Relaxed structures from a DFT study of these cases:
- an inhibitor layer of 2,2,6,6-tetramethyl-3,5-heptanedione (enol) (bound by Hthd + OH* → C11H19O2* + H2O) on amorphous Al2O3 with 7.2 OH per nm²
- a full inhibitor layer of 2,2,6,6-tetramethyl-3,5-heptanedione (enol) (bound by Hthd + OH* → C11H19O2* + H2O) on amorphous Al2O3 with 7.2 OH per nm²

They can include metastable forms and reference structures, such as a clean host or a free molecule. Learned potentials proposed many of the starting structures, and made any amorphous part.

A slab (Al36C11H32O62), relaxed in r2SCAN+rVV10 with the first 52 atoms held:
141
Lattice="10.3634 0 0 -0.0736 10.699 0 0 0 32.5" pbc="T T F"
H 0.559 4.656 6
H 9.607 0.713 6.199
H 5.632 10.403 6.731
O 0.467 5.129 6.829
O 9.748 10.666 6.761
H 9.216 6.821 7.071
O 5.081 10.394 7.52
H 5.85 3.325 7.611
H 1.074 0.032 7.696
O 8.667 6.339 7.703
O 9.895 2.857 7.856
O 7.309 9.059 7.923
O 7.394 1.112 8.008
O 5.21 2.731 8.013
O 2.407 3.369 8.13
Al 9.449 4.684 8.081
Al 1.776 5.05 8.104
O 2.843 6.349 8.106
Al 8.641 10.293 8.097
O 1.708 0.529 8.281
Al 1.059 2.227 8.485
Al 5.694 1.061 8.626
O 7.882 4.029 8.639
O 9.609 8.793 8.656
Al 8.473 2.212 8.85
Al 5.698 9.097 8.78
Al 8.071 7.672 8.858
O 3.776 9.044 9.201
Al 3.864 3.176 9.336
O 0.419 4.942 9.326
O 9.387 0.712 9.424
Al 3.141 7.388 9.432
O 4.031 1.361 9.509
O 6.329 7.542 9.528
Al 2.936 10.63 9.5
O 5.972 10.427 9.972
Al 6.879 4.149 10.114
O 0.801 2.328 10.245
O 5.134 4.168 10.174
Al 10.305 8.272 10.16
O 1.593 7.613 10.329
O 9.011 7.104 10.36
O 7.605 2.534 10.503
O 2.728 4.054 10.619
Al 0.226 0.58 10.739
O 4.096 6.629 10.674
Al 0.954 4.024 10.781
O 1.936 10.629 10.955
O 7.274 5.504 11.122
Al 5.875 6.843 11.183
O 9.971 9.604 11.252
Al 4.009 4.947 11.604
Al 5.893 10.116 11.64
Al 8.887 5.931 11.693
O 10.054 4.573 11.926
Al 8.013 1.818 12.086
Al 1.995 7.28 12.087
O 9.725 1.299 12.219
O 6.386 8.44 12.183
O 4.398 10.513 12.505
O 6.889 0.551 12.581
O 2.492 5.665 12.573
O 5.238 5.974 12.627
O 4.537 3.558 12.744
O 0.28 7.443 12.679
Al 2.554 10.409 12.696
Al 10.1 9.141 12.899
O 2.724 8.552 13.077
O 7.632 3.141 13.151
O 2.368 1.398 13.361
O 8.638 5.936 13.509
O 0.855 10.254 13.562
Al 0.367 1.234 13.741
Al 3.53 2.588 13.827
Al 6.025 3.338 13.76
Al 9.717 4.347 13.787
Al 7.073 8.487 13.858
Al 5.365 0.23 14.035
O 8.822 8.65 13.977
O 0.44 2.972 14.087
Al 2.298 5.367 14.315
Al 5.15 6.134 14.333
O 5.107 1.911 14.494
H 1.304 3.264 14.521
O 0.578 5.515 14.541
Al 9.992 7.035 14.452
O 2.741 3.779 14.812
O 6.518 7.132 14.81
O 6.632 9.965 14.768
O 6.075 4.705 14.918
O 3.52 6.589 14.892
Al 2.862 8.347 14.943
O 3.922 9.967 14.932
O 9.38 1.068 15.01
Al 7.675 5.612 15.079
O 1.002 8.048 15.186
O 8.707 4.11 15.301
Al 8.086 10.616 15.588
O 8.889 6.726 15.939
H 3.947 10.038 15.902
H 0.887 8.279 16.116
Al 8.916 2.574 16.159
H 8.601 7.584 16.316
O 7.498 1.403 16.407
H 2.622 1.869 16.417
O 2.986 8.595 16.728
O 8.557 9.394 16.745
O 0.183 2.384 16.986
H 6.816 1.557 17.061
H 2.991 4.274 17.135
H 3.164 7.817 17.256
C 2.67 1.582 17.466
H 9.087 9.658 17.497
H 2.121 0.647 17.593
H 3.716 1.399 17.726
O 8.246 3.379 17.753
C 0.674 3.016 17.987
H 6.514 5.131 18.075
C 2.979 3.963 18.181
H 7.667 6.477 18.182
C 2.122 2.697 18.357
H 4.007 3.74 18.479
C 8.907 4.028 18.628
C 10.295 3.918 18.755
H 2.616 4.785 18.8
C 7.108 5.739 18.76
H 6.427 6.274 19.425
H 0.432 4.455 19.543
C 8.057 4.858 19.587
C 2.178 2.241 19.824
H 6.607 3.248 19.773
H 1.543 1.368 19.989
H 9.532 6.417 19.951
H 3.205 1.964 20.074
C 7.228 3.868 20.421
H 1.864 3.028 20.51
C 8.888 5.74 20.515
H 7.873 3.215 21.013
H 6.575 4.416 21.104
H 8.221 6.346 21.132
H 9.511 5.148 21.189
